Relaxed crystal structures

BaAlF5 (P21), relaxed in r2SCAN:
{"group": "P2_1", "cell": {"a": 5.682, "b": 4.769, "c": 7.068, "beta": 104.22}, "sites": [["Ba", "2a", 0.3057, 0.15, 0.6821], ["Al", "2a", 0.1565, 0.26, 0.1662], ["F", "2a", 0.097, -0.0417, 0.9971], ["F", "2a", 0.4113, 0.0925, 0.3282], ["F", "2a", 0.2014, 0.5529, 0.3307], ["F", "2a", 0.3573, 0.396, 0.0327], ["F", "2a", 0.9526, 0.1268, 0.303]]}

BaAlF5 (P21/m), relaxed in r2SCAN:
{"group": "P2_1/m", "cell": {"a": 5.519, "b": 5.136, "c": 7.063, "beta": 101.83}, "sites": [["Ba", "2e", 0.3167, 0.25, 0.6972], ["Al", "2e", 0.1417, 0.25, 0.1793], ["F", "2a", 0, 0, 0], ["F", "4f", 0.273, 0.0045, 0.3485], ["F", "2e", 0.4051, 0.25, 0.073], ["F", "2e", 0.8742, 0.25, 0.2849]]}

BaCaAlF7 (C2/m), relaxed in r2SCAN:
{"group": "C2/m", "cell": {"a": 7.63, "b": 7.531, "c": 9.401, "beta": 93.8}, "sites": [["Ba", "4i", 0.2505, 0, 0.3676], ["Ca", "4g", 0, 0.2367, 0], ["Al", "4i", 0.6991, 0, 0.2588], ["F", "4i", 0.4888, 0, 0.1482], ["F", "8j", 0.7665, 0.1744, 0.1419], ["F", "4i", 0.1008, 0, 0.1207], ["F", "4i", 0.8955, 0, 0.3688], ["F", "8j", 0.6072, 0.1658, 0.3729]]}

BaSc2OF6 (Cmmm), relaxed in r2SCAN:
{"group": "Cmmm", "cell": {"a": 10.526, "b": 6.736, "c": 4.018}, "sites": [["Ba", "2c", 0.5, 0, 0.5], ["Sc", "4g", 0.179, 0, 0], ["O", "2a", 0, 0, 0], ["F", "4h", 0.2187, 0, 0.5], ["F", "8p", 0.1429, 0.3163, 0]]}

BaSc2OF6 (Pm), relaxed in r2SCAN:
{"group": "Pm", "cell": {"a": 6.25, "b": 4.05, "c": 6.232, "beta": 116.41}, "sites": [["Ba", "1b", 0.497, 0.5, 0.488], ["Sc", "1a", 0.23, 0, 0.8543], ["Sc", "1a", 0.8131, 0, 0.2163], ["O", "1a", 0.482, 0, 0.1895], ["F", "1a", 0.5723, 0, 0.8394], ["F", "1a", 0.857, 0, 0.5812], ["F", "1a", 0.1876, 0, 0.4813], ["F", "1a", 1.0195, 0, 1.0295], ["F", "1b", 0.2321, 0.5, 0.8065], ["F", "1b", 0.8378, 0.5, 0.2442]]}

BaSc2OF6 (P4/mbm), relaxed in r2SCAN:
{"group": "P4/mbm", "cell": {"a": 8.32, "c": 4.121}, "sites": [["Ba", "2b", 0, 0, 0.5], ["Sc", "4g", 0.1568, 0.6568, 0], ["O", "2d", 0, 0.5, 0], ["F", "4h", 0.1867, 0.6867, 0.5], ["F", "8i", 0.3008, 0.4297, 0]]}

BaSc2OF6 (Cmcm), relaxed in r2SCAN:
{"group": "Cmcm", "cell": {"a": 6.68, "b": 10.519, "c": 7.988}, "sites": [["Ba", "4c", 0, 0.4901, 0.25], ["Sc", "8f", 0, 0.1931, 0.014], ["O", "4c", 0, 0.2278, 0.25], ["F", "4c", 0, 0.7983, 0.25], ["F", "4a", 0, 0, 0], ["F", "16h", 0.3117, 0.1391, 1.0132]]}

BaSc2OF6 (Amm2), relaxed in r2SCAN:
{"group": "Amm2", "cell": {"a": 3.985, "b": 6.709, "c": 10.506}, "sites": [["Ba", "2b", 0.5, 0, 0.49], ["Sc", "2a", 0, 0, 0.1989], ["Sc", "2a", 0, 0, 0.8122], ["O", "2b", 0.5, 0, 0.2322], ["F", "2b", 0.5, 0, 0.7996], ["F", "2a", 0, 0, 0.0033], ["F", "4d", 0, 0.3179, 0.1477], ["F", "4d", 0, 0.302, 0.87]]}

BaSc2OF6 (Amm2), relaxed in r2SCAN:
{"group": "Amm2", "cell": {"a": 7.986, "b": 6.665, "c": 10.48}, "sites": [["Ba", "2a", 0, 0, 0], ["Ba", "2b", 0.5, 0, 0.018], ["Sc", "4c", 0.2341, 0, 0.6986], ["Sc", "4c", 0.262, 0, 0.3142], ["O", "2a", 0, 0, 0.741], ["O", "2b", 0.5, 0, 0.2897], ["F", "2a", 0, 0, 0.284], ["F", "2b", 0.5, 0, 0.69], ["F", "4c", 0.2082, 0, 0.5044], ["F", "8f", 0.2442, 0.1893, 0.1446], ["F", "8f", 0.2671, 0.188, 0.8672]]}

BaSc2OF6 (Cmmm), relaxed in r2SCAN:
{"group": "Cmmm", "cell": {"a": 10.506, "b": 6.679, "c": 7.996}, "sites": [["Ba", "2b", 0.5, 0, 0], ["Ba", "2c", 0.5, 0, 0.5], ["Sc", "8o", 0.1934, 0, 0.2359], ["O", "4g", 0.2237, 0, 0], ["F", "4h", 0.2116, 0, 0.5], ["F", "4k", 0, 0, 0.235], ["F", "16r", 0.1386, 0.3107, 0.2588]]}
